Relaxed surfaces of ThZrNbGe2N7 (Cmm2)

Miller indices refer to the conventional cell with roughly a = 11.2 Å, b = 11.2 Å, c = 5.2 Å. A slab's termination, or an adsorbate's site, needn't be the most stable one. Unless it was free, the lattice is the bulk crystal's, which may come from another functional.

A (110) slab (8 Ge, 28 N, 4 Nb, 4 Th and 4 Zr atoms), relaxed in r2SCAN with the first 18 atoms held:
48
Lattice="5.1988 0 0 0 7.9741 0 0 0 30.1111" pbc="T T F"
Ge 0.282 2.608 12.01
N 3.663 2.708 12.104
N 1.116 0.987 12.305
N 1.259 3.737 13.071
Nb 5.109 7.724 13.071
N 1.116 6.488 13.837
N 3.663 4.767 14.038
Ge 0.282 4.867 14.132
N 3.976 0.678 14.343
Zr 2.842 2.598 14.284
N 1.116 4.674 15.768
Th 2.505 6.641 15.798
N 1.58 1.108 15.871
Ge 4.976 1.11 15.869
N 3.976 2.66 16.204
N 4.156 0 17.05
Nb 5.109 3.987 17.05
N 3.976 5.314 17.897
N 0.644 4.661 7.724
N 1.604 0.232 8.251
Ge 5.113 0.652 8.272
Th 2.343 5.962 8.305
N 4.081 2.083 8.418
Nb 5.103 3.606 9.05
N 4.103 7.406 9.113
N 3.843 4.782 10
Ge 4.894 6.311 10.349
Th 2.601 1.023 10.393
N 1.193 2.95 10.375
N 1.478 6.151 10.477
N 3.914 6.849 11.825
Zr 2.756 4.875 11.892
Th 2.514 1.295 18.325
N 1.111 3.19 18.26
N 1.542 6.866 18.291
Ge 4.938 6.912 18.32
N 3.718 2.799 19.714
Zr 2.738 5.573 19.658
Ge 0.295 3.075 19.897
N 3.978 7.383 19.866
N 1.246 1.625 20.586
N 1.068 4.507 20.743
Nb 4.989 0.449 21.368
Zr 2.809 2.906 21.59
N 3.494 4.923 21.641
Ge 5.151 5.509 21.773
N 3.972 1.564 22.45
N 0.568 7.028 22.366

A (110) slab (16 Ge, 56 N, 8 Nb, 8 Th and 8 Zr atoms), relaxed in r2SCAN with the first 44 atoms held:
96
Lattice="7.9741 0 0 0 10.3976 0 0 0 31.5368" pbc="T T F"
N 5.314 1.223 12.636
N 5.314 6.422 12.636
Ge 6.864 0.222 12.971
Th 1.333 2.694 13.041
N 6.866 3.619 12.969
Ge 6.864 5.421 12.971
Th 1.333 7.893 13.041
N 6.866 8.818 12.969
N 3.3 4.083 13.071
N 3.3 9.281 13.071
N 7.296 1.223 14.497
N 7.296 6.422 14.497
Zr 5.376 2.357 14.555
Zr 5.376 7.556 14.555
Ge 3.107 4.917 14.707
Ge 3.107 10.116 14.707
N 3.207 1.535 14.802
N 3.207 6.734 14.802
N 1.486 4.083 15.002
N 1.486 9.281 15.002
Nb 0.25 0.09 15.768
N 4.237 3.939 15.768
Nb 0.25 5.289 15.768
N 4.237 9.138 15.768
N 6.987 4.083 16.534
N 6.987 9.281 16.534
N 5.266 1.535 16.735
N 5.266 6.734 16.735
Ge 5.366 4.917 16.829
Ge 5.366 10.116 16.829
N 1.177 1.223 17.04
Zr 3.097 2.357 16.981
N 1.177 6.422 17.04
Zr 3.097 7.556 16.981
Th 7.14 2.694 18.496
N 5.173 4.083 18.466
Th 7.14 7.893 18.496
N 5.173 9.281 18.466
Ge 1.609 0.222 18.566
N 1.607 3.619 18.568
Ge 1.609 5.421 18.566
N 1.607 8.818 18.568
N 3.159 1.223 18.901
N 3.159 6.422 18.901
N 2.922 3.946 8.008
N 7.219 3.827 8.395
Nb 0.955 4.475 8.427
Ge 4.196 4.994 8.747
N 1.48 1.03 8.999
N 1.101 6.346 8.985
N 4.554 6.714 9.042
Ge 5.411 10.27 9.218
N 7.026 9.575 9.344
N 4.868 1.502 9.435
Zr 2.86 2.274 9.555
Zr 2.723 7.801 9.694
Ge 0.58 0.008 10.168
N 4.331 9.177 10.229
N 4.648 4.129 10.335
Th 6.656 2.822 10.414
N 1.191 3.801 10.429
Th 6.402 7.725 10.58
Ge 1.182 5.596 10.726
N 1.273 8.82 10.801
N 2.639 6.52 11.371
N 7.893 1.04 11.6
N 2.714 1.56 11.563
N 7.856 6.254 11.71
Nb 3.916 0.178 11.777
Nb 4.047 5.228 11.802
Nb 4.426 0.029 19.734
N 0.617 1.055 19.827
Nb 4.558 5.377 19.759
N 0.58 6.239 19.937
N 5.759 6.759 19.974
N 5.834 1.321 20.165
N 7.2 3.621 20.736
Ge 7.292 0.398 20.81
Th 2.071 2.527 20.957
Th 1.817 8.021 21.123
N 7.282 9 21.108
N 3.825 9.327 21.202
N 4.142 3.978 21.308
Ge 7.893 5.207 21.369
Zr 5.75 2.602 21.843
Zr 5.614 7.473 21.981
N 3.605 6.701 22.101
N 1.447 4.377 22.193
Ge 3.062 5.071 22.319
N 3.919 1.516 22.495
N 6.993 6.229 22.538
N 7.372 1.147 22.551
Ge 4.278 10.193 22.789
N 1.255 9.026 23.142
Nb 7.518 9.674 23.11
N 5.551 9.144 23.529

A (131) slab (16 Ge, 56 N, 8 Nb, 8 Th and 8 Zr atoms), relaxed in r2SCAN with the first 41 atoms held:
96
Lattice="9.5191 0 0 -3.4224 11.5985 0 0 0 27.4814" pbc="T T F"
N 7.076 4.983 11.574
N 5.527 10.963 11.745
Ge 8.468 1.116 11.773
N -0.268 6.702 11.867
N 6.623 0.892 12.022
Zr 6.986 7.232 12.028
Ge 5.596 4.108 12.207
N 1.103 9.542 12.167
Th 3.509 9.627 12.206
Nb 2.999 5.744 12.292
Th 2.485 1.856 12.373
Ge -2.614 10.212 12.66
N -0.065 2.212 12.809
Ge 0.809 7.834 12.805
N 1.603 4.55 12.914
Zr -0.624 4.662 12.939
N 2.622 7.496 12.892
N 4.694 5.463 13.079
N 5.997 8.726 13.357
N -1.631 11.312 13.695
Nb 6.13 1.529 13.786
N 6.213 3.417 13.805
N 7.527 6.193 14.045
N 4.399 0.785 14.248
N 0.396 8.151 14.562
N 2.27 2.533 14.733
Ge 1.788 4.284 14.761
N 2.571 9.87 14.855
N -0.057 4.06 15.01
Zr 0.306 10.4 15.016
N 7.364 1.112 15.155
Th 0.251 1.197 15.194
Ge -1.084 7.276 15.195
Nb 5.839 8.912 15.281
Th 5.324 5.024 15.362
Ge 3.647 1.781 15.648
N 2.774 5.38 15.797
Ge 3.648 11.002 15.793
N 4.442 7.718 15.902
Zr 2.215 7.83 15.927
N 5.462 10.664 15.88
Nb 6.392 6.936 7.834
N 5.999 8.679 7.897
N 1.048 0.736 8.349
N 4.892 5.955 8.451
N 2.489 7.772 8.525
N 4.22 1.949 8.586
Ge 2.095 9.475 8.87
Ge 2.67 1.182 9.135
N -0.282 4.383 9.101
N 0.315 9.183 9.127
Nb 0.267 2.432 9.199
N 6.269 3.476 9.186
Zr 4.211 3.901 9.346
N -1.885 6.551 9.257
Th 5.639 10.42 9.353
N 3.136 10.829 9.401
Ge 3.886 7.112 9.508
Th 0.57 6.572 9.56
Ge 7.49 4.698 9.711
Zr 5.953 1.497 9.947
N 8.295 1.498 9.962
N 1.85 2.674 10.178
N 2.896 5.678 10.304
N 4.701 8.324 10.621
N 3.161 0.276 10.668
Nb -0.181 9.979 10.803
N -1.895 9.187 11.247
N 4.554 2.978 11.253
N -2.024 8.527 16.084
N 2.859 0.334 16.444
N 4.697 2.864 16.62
N 0.025 6.686 16.607
N 7.174 4.155 16.806
N 0.694 9.428 16.843
Nb -0.425 4.916 17.007
Zr 6.625 2.268 17.569
N 3.278 11.234 17.618
N 8.947 1.446 17.755
Ge 4.484 7.585 17.816
N 4.875 5.78 18
N 2.732 8.165 17.992
N 0.982 4.093 18.109
Ge 1.98 9.92 18.094
Zr 5.538 10.688 18.126
Th 3.465 3.962 18.313
Th -1.241 8.275 18.255
Nb 2.927 0.05 18.429
N 5.762 8.695 18.404
Ge 0.775 2.349 18.486
Ge 6.502 4.971 18.488
N -1.556 5.996 18.644
N -2.032 10.613 18.686
N 2.421 1.895 19.081
N 5.826 3.331 19.089
N 0.87 10.675 19.319

A (010) slab (16 Ge, 56 N, 8 Nb, 8 Th and 8 Zr atoms), relaxed in r2SCAN with the first 38 atoms held:
96
Lattice="10.3976 0 0 0 10.9183 0 0 0 27.2974" pbc="T T F"
N 1.259 0 12.263
N 6.458 0 12.263
Zr 2.842 1.664 12.263
Zr 8.041 1.664 12.263
N 1.58 3.841 12.263
Ge 4.976 3.838 12.263
N 6.779 3.841 12.263
Ge 10.175 3.838 12.263
N 4.156 5.459 12.263
N 9.355 5.459 12.263
N 1.58 7.077 12.263
Ge 4.976 7.08 12.263
N 6.779 7.077 12.263
Ge 10.175 7.08 12.263
Zr 2.842 9.254 12.263
Zr 8.041 9.254 12.263
N 3.976 3.021 13.622
N 9.175 3.021 13.622
N 3.976 7.897 13.622
N 9.175 7.897 13.622
N 3.663 0 13.675
N 8.862 0 13.675
Ge 0.282 0 13.813
Ge 5.481 0 13.813
Th 2.505 5.459 14.092
Th 7.704 5.459 14.092
N 1.116 1.325 14.792
N 6.315 1.325 14.792
N 1.116 9.594 14.792
N 6.315 9.594 14.792
Nb 5.109 2.73 15.169
Nb 10.308 2.73 15.169
Nb 5.109 8.189 15.169
Nb 10.308 8.189 15.169
N 1.116 4.134 15.546
N 6.315 4.134 15.546
N 1.116 6.784 15.546
N 6.315 6.784 15.546
Ge 0.717 5.546 7.674
N 4.303 1.984 8.042
Ge 6.47 6.345 8.009
N 9.363 1.946 8.072
N 3.754 9.239 8.118
N 8.164 6.814 8.547
Th 2.884 0.368 8.601
Th 8.106 0.259 8.744
N 1.218 4.224 8.853
N 6.065 4.776 8.932
N 10.326 9.859 8.996
N 0.944 6.872 9.059
Nb 9.804 7.95 9.139
Nb 4.952 8.411 9.158
Nb 0.058 2.731 9.337
Nb 5.253 2.917 9.3
N 6.332 9.687 9.623
N 1.289 1.364 9.997
N 6.568 1.589 9.982
Th 7.75 5.279 10.589
Th 2.39 5.509 10.57
Ge 0.252 10.867 10.619
Ge 5.58 0.122 10.676
N 3.728 0.03 10.813
N 4.045 3.013 10.84
N 9.2 3.13 10.827
N 4.011 7.897 10.817
N 9.282 8.023 10.948
N 8.857 0.111 10.961
N 3.58 5.467 16.377
Th 7.81 10.915 16.378
N 8.991 2.143 16.481
N 8.768 5.461 16.508
N 8.995 8.771 16.481
Ge 5.401 5.459 16.589
N 3.896 2.401 16.739
N 3.88 8.525 16.727
Th 1.948 10.903 16.745
Zr 2.256 7.205 17.126
Zr 2.27 3.693 17.156
Zr 7.657 3.78 17.563
Zr 7.648 7.136 17.563
N 1.304 2.032 17.763
N 1.309 8.865 17.784
N 6.628 9.08 17.839
Ge 4.951 1.474 17.916
N 6.639 1.833 17.851
Ge 10.099 5.468 17.898
Ge 4.939 9.437 17.912
N 9.708 10.913 18.017
Ge 9.923 1.934 18.138
N 6.371 5.456 18.112
Ge 9.926 8.974 18.143
N 3.996 0 18.262
N 9.339 3.679 18.742
N 9.323 7.24 18.747
N 2.862 4.303 19.521
N 3.063 4.487 20.582
